Relaxed structures: Pm-3m TlCl(110) on Fm-3m NdN(100)

2 cells of TlCl(110) on 3 of NdN(100), with [001] along [011]; the film is strained by +1.6% and −4.2% in the plane and +1.1% along its normal. The learned potential PET-MAD placed the film on the substrate, for up to three pairs of terminations. DFT then relaxed up to 6 Å on each side of the interface, with the rest of the substrate held and the rest of the film rigid, and the same atoms of each slab alone.

The interface (14 Cl, 27 N, 27 Nd and 14 Tl atoms), relaxed in r2SCAN+rVV10:
82
Lattice="3.6376 0 0 0 10.913 0 0 0 53.76" pbc="T T F"
Nd 0.002 0.001 6.829
Nd 0.002 3.639 6.829
Nd 0.002 7.277 6.829
N 1.816 1.813 6.947
N 1.816 5.45 6.947
N 1.816 9.088 6.947
N 3.636 0.002 9.323
N 3.636 3.64 9.323
N 3.636 7.277 9.323
Nd 1.82 1.819 9.425
Nd 1.82 5.456 9.425
Nd 1.82 9.094 9.425
Nd 0 0 12.085
N 1.819 1.819 12.085
Nd 0 3.638 12.085
N 1.819 5.457 12.085
Nd 0 7.275 12.085
N 1.819 9.094 12.085
N 0 0 14.658
Nd 1.819 1.819 14.658
N 0 3.638 14.658
Nd 1.819 5.457 14.658
N 0 7.275 14.658
Nd 1.819 9.094 14.658
Nd 0 0 17.23
N 1.819 1.819 17.23
Nd 0 3.638 17.23
N 1.819 5.457 17.23
Nd 0 7.275 17.23
N 1.819 9.094 17.23
N 0 0 19.802
Nd 1.819 1.819 19.802
N 0 3.638 19.802
Nd 1.819 5.457 19.802
N 0 7.275 19.802
Nd 1.819 9.094 19.802
Nd 0 0 22.374
N 1.819 1.819 22.374
Nd 0 3.638 22.374
N 1.819 5.457 22.374
Nd 0 7.275 22.374
N 1.819 9.094 22.374
Nd 1.818 9.091 24.91
N 0 0.015 24.991
Nd 1.818 1.828 24.991
N 0 3.638 25.033
Nd 1.818 5.447 24.994
N 3.637 7.261 24.992
N 1.817 9.106 27.256
Nd 0 10.827 27.447
N 1.817 1.8 27.474
N 1.817 5.497 27.476
Nd 3.636 7.354 27.459
Nd 3.637 3.633 27.567
Cl 3.632 9.029 30.239
Tl 1.813 1.068 30.329
Tl 1.813 6.182 30.364
Cl 3.631 3.604 30.491
Tl 1.807 9.076 32.972
Cl 3.627 0.9 33.142
Cl 3.626 6.332 33.159
Tl 1.807 3.616 33.268
Tl 1.807 0.887 35.838
Cl 3.626 3.615 35.838
Tl 1.807 6.343 35.838
Cl 3.626 9.072 35.838
Cl 3.626 0.887 38.553
Tl 1.807 3.615 38.553
Cl 3.626 6.343 38.553
Tl 1.807 9.072 38.553
Tl 1.807 0.887 41.267
Cl 3.626 3.615 41.267
Tl 1.807 6.343 41.267
Cl 3.626 9.072 41.267
Tl 1.809 3.616 44.036
Tl 1.809 9.073 44.036
Cl 3.623 0.887 44.095
Cl 3.623 6.343 44.095
Cl 3.62 3.616 46.632
Cl 3.62 9.072 46.632
Tl 1.801 0.882 46.69
Tl 1.801 6.338 46.69

The strained slab of Pm-3m TlCl(110) alone (14 Cl and 14 Tl atoms), relaxed in r2SCAN+rVV10:
28
Lattice="3.6376 0 0 0 10.913 0 0 0 30.24" pbc="T T F"
Tl 1.796 0.88 6.985
Cl 3.611 3.635 7.042
Tl 1.795 6.337 6.982
Cl 3.616 9.087 7.035
Cl 3.616 0.895 9.581
Tl 1.798 3.619 9.637
Cl 3.616 6.354 9.578
Tl 1.798 9.079 9.636
Tl 1.802 0.893 12.407
Cl 3.62 3.621 12.407
Tl 1.802 6.35 12.407
Cl 3.62 9.078 12.407
Cl 3.62 0.893 15.122
Tl 1.802 3.621 15.122
Cl 3.62 6.35 15.122
Tl 1.802 9.078 15.122
Tl 1.802 0.893 17.836
Cl 3.62 3.621 17.836
Tl 1.802 6.35 17.836
Cl 3.62 9.078 17.836
Tl 1.803 3.623 20.605
Tl 1.803 9.079 20.605
Cl 3.617 0.893 20.664
Cl 3.617 6.35 20.664
Cl 3.614 3.622 23.201
Cl 3.614 9.079 23.201
Tl 1.795 0.888 23.259
Tl 1.795 6.345 23.259
